Relaxed surfaces of ZnMgO2 (Cmmm)

Miller indices refer to the conventional cell with roughly a = 7.8 Å, b = 7.8 Å, c = 3.2 Å. A slab's termination, or an adsorbate's site, needn't be the most stable one. Unless it was free, the lattice is the bulk crystal's, which may come from another functional.

A (110) slab (6 Mg, 12 O and 6 Zn atoms), relaxed in r2SCAN+rVV10:
24
Lattice="3.2681 0 0 0 5.473 0 0 0 28.7635" pbc="T T F"
O 0 4.459 7.307
Zn 0 0.798 7.552
Mg 1.634 3.696 7.883
O 1.634 1.715 7.964
O 1.634 3.734 9.927
Mg 1.634 1.781 9.982
O 0 1.013 10.646
Zn 0 4.485 10.642
Zn 0 0.955 12.656
O 0 4.44 12.661
O 1.634 1.719 13.388
Mg 1.634 3.708 13.382
Mg 1.634 1.72 15.382
O 1.634 3.71 15.376
O 0 0.988 16.102
Zn 0 4.473 16.107
Zn 0 0.943 18.121
O 0 4.415 18.117
O 1.634 1.694 18.836
Mg 1.634 3.647 18.782
O 1.634 3.713 20.8
Mg 1.634 1.732 20.881
Zn 0 4.63 21.212
O 0 0.969 21.457

A (110) slab (8 Mg, 16 O and 8 Zn atoms), relaxed in r2SCAN+rVV10 with the first 12 atoms held:
32
Lattice="3.2681 0 0 0 5.473 0 0 0 34.2365" pbc="T T F"
O 1.634 1.722 13.387
Mg 1.634 3.711 13.388
Mg 1.634 1.717 15.376
O 1.634 3.706 15.377
O 0 0.988 16.103
Zn 0 4.458 16.13
Zn 0 0.955 18.106
O 0 4.425 18.134
O 1.634 1.707 18.86
Mg 1.634 3.696 18.861
Mg 1.634 1.702 20.849
O 1.634 3.691 20.85
O 0 4.459 7.307
Zn 0 0.798 7.552
Mg 1.634 3.696 7.883
O 1.634 1.715 7.964
O 1.634 3.734 9.927
Mg 1.634 1.781 9.982
O 0 1.013 10.646
Zn 0 4.485 10.642
Zn 0 0.955 12.656
O 0 4.44 12.661
O 0 0.973 21.575
Zn 0 4.458 21.58
Zn 0 0.928 23.594
O 0 4.4 23.59
O 1.634 1.679 24.309
Mg 1.634 3.632 24.255
O 1.634 3.698 26.273
Mg 1.634 1.717 26.354
Zn 0 4.615 26.685
O 0 0.954 26.93
